Relaxed crystal structures

Fe4Al (R-3m), relaxed in r2SCAN:
{"group": "R-3m", "cell": {"a": 4.084, "c": 12.445}, "sites": [["Al", "3a", 0, 0, 0], ["Fe", "6c", 0, 0, 0.2057], ["Fe", "6c", 0, 0, 0.4035]]}
